Relaxed structures: P-3m1 MgCl2(0001) on P-6m2 InSe(0001)

9 cells of MgCl2(0001) on 7 of InSe(0001), with [1-210] along [5-4-10]; the film is strained by −1.8% and −1.8% in the plane and +2.6% along its normal. The learned potential PET-MAD placed the film on the substrate, for up to three pairs of terminations. DFT then relaxed up to 6 Å on each side of the interface, with the rest of the substrate held and the rest of the film rigid, and the same atoms of each slab alone.

The interface (72 Cl, 56 In, 36 Mg and 56 Se atoms), relaxed in r2SCAN+rVV10:
220
Lattice="-2.013 10.4598 0 -8.0519 -6.9732 0 0 0 69.12" pbc="T T F"
Se -8.047 -6.966 7.256
Se -6.034 -3.48 7.256
Se -8.047 0.007 7.256
Se -4.021 0.007 7.256
Se -6.034 3.493 7.256
Se -2.008 3.493 7.256
Se -4.021 6.98 7.256
In -8.047 -4.643 8.528
In -6.034 -1.156 8.528
In -2.008 -1.156 8.528
In -8.047 2.331 8.528
In -4.021 2.331 8.528
In -6.034 5.817 8.528
In -2.008 5.817 8.528
In -8.052 -4.649 11.318
In -6.039 -1.162 11.318
In -2.013 -1.162 11.318
In -8.052 2.324 11.318
In -4.026 2.324 11.318
In -6.039 5.811 11.318
In -2.013 5.811 11.318
Se -6.039 -3.487 12.585
Se -8.052 0 12.585
Se -4.026 0 12.585
Se 0 0 12.585
Se -6.039 3.487 12.585
Se -2.013 3.487 12.585
Se -4.026 6.973 12.585
Se -8.052 -2.324 15.707
Se -4.026 -2.324 15.707
Se -6.039 1.162 15.707
Se -2.013 1.162 15.707
Se -8.052 4.649 15.707
Se -4.026 4.649 15.707
Se -2.013 8.135 15.707
In -6.039 -3.487 16.975
In -8.052 0 16.975
In -4.026 0 16.975
In 0 0 16.975
In -6.039 3.487 16.975
In -2.013 3.487 16.975
In -4.026 6.973 16.975
In -6.039 -3.487 19.763
In -8.052 0 19.763
In -4.026 0 19.763
In 0 0 19.763
In -6.039 3.487 19.763
In -2.013 3.487 19.763
In -4.026 6.973 19.763
Se -8.052 -2.324 21.031
Se -4.026 -2.324 21.031
Se -6.039 1.162 21.031
Se -2.013 1.162 21.031
Se -8.052 4.649 21.031
Se -4.026 4.649 21.031
Se -2.013 8.135 21.031
Se -6.039 -3.487 24.152
Se -8.052 0 24.152
Se -4.026 0 24.152
Se 0 0 24.152
Se -6.039 3.487 24.152
Se -2.013 3.487 24.152
Se -4.026 6.973 24.152
In -8.052 -4.649 25.42
In -6.039 -1.162 25.42
In -2.013 -1.162 25.42
In -8.052 2.324 25.42
In -4.026 2.324 25.42
In -6.039 5.811 25.42
In -2.013 5.811 25.42
In -8.052 -4.649 28.208
In -6.039 -1.162 28.208
In -2.013 -1.162 28.208
In -8.052 2.324 28.208
In -4.026 2.324 28.208
In -6.039 5.811 28.208
In -2.013 5.811 28.208
Se -6.039 -3.487 29.476
Se -8.052 0 29.476
Se -4.026 0 29.476
Se 0 0 29.476
Se -6.039 3.487 29.476
Se -2.013 3.487 29.476
Se -4.026 6.973 29.476
Se -8.052 -2.324 32.597
Se -4.026 -2.324 32.597
Se -6.039 1.162 32.597
Se -2.013 1.162 32.597
Se -8.052 4.649 32.597
Se -4.026 4.649 32.597
Se -2.013 8.135 32.597
In -6.04 -3.487 33.862
In -8.054 -0.001 33.859
In -4.027 0 33.858
In 0.001 0 33.863
In -6.04 3.488 33.864
In -2.014 3.489 33.859
In -4.024 6.972 33.859
In -6.045 -3.497 36.647
In -8.061 -0.011 36.641
In -4.031 -0.003 36.637
In -10.062 3.486 36.649
In -2.018 3.495 36.64
In -4.016 6.966 36.64
In -6.044 3.488 36.651
Se -8.055 -2.331 37.915
Se -4.018 -2.333 37.888
Se -6.05 1.151 37.896
Se -2.02 1.17 37.892
Se -8.054 4.646 37.926
Se -4.028 4.648 37.916
Se -2.01 8.134 37.913
Cl -7.27 -4.239 41.306
Cl -7.933 -0.742 41.312
Cl -5.228 1.567 41.349
Cl -8.609 2.722 41.305
Cl -2.557 3.881 41.31
Cl -5.922 5.058 41.305
Cl -3.258 7.372 41.319
Cl -4.592 -1.9 41.359
Cl -1.903 0.384 41.356
Mg -6.603 -2.303 42.718
Mg -7.262 1.186 42.712
Mg -1.222 2.337 42.714
Mg -4.575 3.51 42.712
Mg -7.938 4.666 42.69
Mg -1.898 5.828 42.696
Mg -5.261 6.99 42.721
Mg -2.567 9.305 42.72
Mg -3.909 0.019 42.767
Cl -7.926 -6.183 44.104
Cl -5.262 -3.864 44.105
Cl -8.611 -2.691 44.103
Cl -2.563 -1.546 44.133
Cl -5.939 -0.365 44.129
Cl -9.278 0.787 44.103
Cl -3.23 1.968 44.127
Cl -6.597 3.126 44.1
Cl -3.907 5.439 44.103
Cl -7.261 -4.242 47.221
Cl -4.577 -1.918 47.221
Cl -7.932 -0.756 47.221
Cl -1.893 0.406 47.221
Cl -5.248 1.569 47.221
Cl -8.603 2.731 47.221
Cl -2.564 3.893 47.221
Cl -5.919 5.055 47.221
Cl -3.235 7.38 47.221
Mg -6.59 -2.306 48.615
Mg -3.906 0.019 48.615
Mg -7.261 1.181 48.615
Mg -1.222 2.343 48.615
Mg -4.577 3.505 48.615
Mg -7.932 4.668 48.615
Mg -1.893 5.83 48.615
Mg -5.248 6.992 48.615
Mg -2.564 9.316 48.615
Cl -7.931 -6.18 50.009
Cl -5.247 -3.856 50.009
Cl -8.602 -2.693 50.009
Cl -2.563 -1.531 50.009
Cl -5.918 -0.369 50.009
Cl -9.273 0.793 50.009
Cl -3.234 1.955 50.009
Cl -6.589 3.118 50.009
Cl -3.905 5.442 50.009
Cl -7.261 -4.242 53.219
Cl -4.577 -1.918 53.219
Cl -7.932 -0.756 53.219
Cl -1.893 0.406 53.219
Cl -5.248 1.569 53.219
Cl -8.603 2.731 53.219
Cl -2.564 3.893 53.219
Cl -5.919 5.055 53.219
Cl -3.235 7.38 53.219
Mg -6.59 -2.306 54.613
Mg -3.906 0.019 54.613
Mg -7.261 1.181 54.613
Mg -1.222 2.343 54.613
Mg -4.577 3.505 54.613
Mg -7.932 4.668 54.613
Mg -1.893 5.83 54.613
Mg -5.248 6.992 54.613
Mg -2.564 9.316 54.613
Cl -7.931 -6.18 56.006
Cl -5.247 -3.856 56.006
Cl -8.602 -2.693 56.006
Cl -2.563 -1.531 56.006
Cl -5.918 -0.369 56.006
Cl -9.273 0.793 56.006
Cl -3.234 1.955 56.006
Cl -6.589 3.118 56.006
Cl -3.905 5.442 56.006
Cl -7.258 -4.241 59.121
Cl -4.574 -1.916 59.121
Cl -7.929 -0.754 59.121
Cl -1.89 0.408 59.121
Cl -5.245 1.57 59.121
Cl -8.6 2.732 59.121
Cl -2.561 3.895 59.121
Cl -5.916 5.057 59.121
Cl -3.232 7.381 59.121
Mg -6.588 -2.305 60.507
Mg -3.903 0.019 60.507
Mg -7.258 1.181 60.507
Mg -1.22 2.344 60.507
Mg -4.574 3.506 60.507
Mg -7.929 4.668 60.507
Mg -1.89 5.83 60.507
Mg -5.245 6.992 60.507
Mg -2.562 9.317 60.507
Cl -7.928 -6.177 61.906
Cl -5.244 -3.853 61.906
Cl -8.599 -2.691 61.906
Cl -2.56 -1.528 61.906
Cl -5.915 -0.366 61.906
Cl -9.27 0.796 61.906
Cl -3.231 1.958 61.906
Cl -6.586 3.12 61.906
Cl -3.902 5.445 61.906

The strained slab of P-3m1 MgCl2(0001) alone (72 Cl and 36 Mg atoms), relaxed in r2SCAN+rVV10:
108
Lattice="-2.013 10.4598 0 -8.0519 -6.9732 0 0 0 33.6" pbc="T T F"
Cl -7.259 -4.247 6.516
Cl -4.575 -1.92 6.519
Cl -7.929 -0.759 6.517
Cl -1.893 0.404 6.52
Cl -5.246 1.564 6.519
Cl -8.601 2.728 6.518
Cl -2.563 3.889 6.516
Cl -5.916 5.052 6.517
Cl -3.233 7.378 6.515
Mg -6.589 -2.306 7.916
Mg -3.906 0.018 7.921
Mg -7.261 1.18 7.917
Mg -1.222 2.343 7.916
Mg -4.577 3.504 7.915
Mg -7.93 4.667 7.915
Mg -1.893 5.829 7.916
Mg -5.247 6.992 7.917
Mg -2.563 9.317 7.916
Cl -7.928 -6.179 9.303
Cl -5.246 -3.857 9.303
Cl -8.601 -2.693 9.303
Cl -2.561 -1.532 9.305
Cl -5.918 -0.37 9.305
Cl -9.273 0.793 9.304
Cl -3.233 1.955 9.305
Cl -6.588 3.117 9.302
Cl -3.905 5.44 9.303
Cl -7.252 -4.243 12.4
Cl -4.568 -1.919 12.4
Cl -7.923 -0.757 12.4
Cl -1.884 0.405 12.4
Cl -5.239 1.568 12.4
Cl -8.594 2.73 12.4
Cl -2.555 3.892 12.4
Cl -5.91 5.054 12.4
Cl -3.226 7.379 12.4
Mg -6.581 -2.307 13.795
Mg -3.897 0.018 13.795
Mg -7.252 1.18 13.795
Mg -1.213 2.342 13.795
Mg -4.568 3.504 13.795
Mg -7.923 4.666 13.795
Mg -1.884 5.829 13.795
Mg -5.239 6.991 13.795
Mg -2.555 9.315 13.795
Cl -7.922 -6.181 15.188
Cl -5.238 -3.857 15.188
Cl -8.593 -2.695 15.188
Cl -2.554 -1.532 15.188
Cl -5.909 -0.37 15.188
Cl -9.264 0.792 15.188
Cl -3.225 1.954 15.188
Cl -6.58 3.117 15.188
Cl -3.896 5.441 15.188
Cl -7.252 -4.243 18.398
Cl -4.568 -1.919 18.398
Cl -7.923 -0.757 18.398
Cl -1.884 0.405 18.398
Cl -5.239 1.568 18.398
Cl -8.594 2.73 18.398
Cl -2.555 3.892 18.398
Cl -5.91 5.054 18.398
Cl -3.226 7.379 18.398
Mg -6.581 -2.307 19.792
Mg -3.897 0.018 19.792
Mg -7.252 1.18 19.792
Mg -1.213 2.342 19.792
Mg -4.568 3.504 19.792
Mg -7.923 4.666 19.792
Mg -1.884 5.829 19.792
Mg -5.239 6.991 19.792
Mg -2.555 9.315 19.792
Cl -7.922 -6.181 21.186
Cl -5.238 -3.857 21.186
Cl -8.593 -2.695 21.186
Cl -2.554 -1.532 21.186
Cl -5.909 -0.37 21.186
Cl -9.264 0.792 21.186
Cl -3.225 1.954 21.186
Cl -6.58 3.117 21.186
Cl -3.896 5.441 21.186
Cl -7.25 -4.242 24.3
Cl -4.565 -1.917 24.3
Cl -7.92 -0.755 24.3
Cl -1.881 0.407 24.3
Cl -5.237 1.569 24.3
Cl -8.591 2.731 24.3
Cl -2.553 3.893 24.3
Cl -5.907 5.056 24.3
Cl -3.224 7.38 24.3
Mg -6.579 -2.306 25.686
Mg -3.895 0.018 25.686
Mg -7.25 1.18 25.686
Mg -1.211 2.342 25.686
Mg -4.566 3.505 25.686
Mg -7.921 4.667 25.686
Mg -1.882 5.829 25.686
Mg -5.237 6.991 25.686
Mg -2.553 9.316 25.686
Cl -7.919 -6.178 27.085
Cl -5.235 -3.854 27.085
Cl -8.59 -2.692 27.085
Cl -2.551 -1.529 27.085
Cl -5.906 -0.367 27.085
Cl -9.261 0.795 27.085
Cl -3.222 1.957 27.085
Cl -6.577 3.119 27.085
Cl -3.893 5.444 27.085
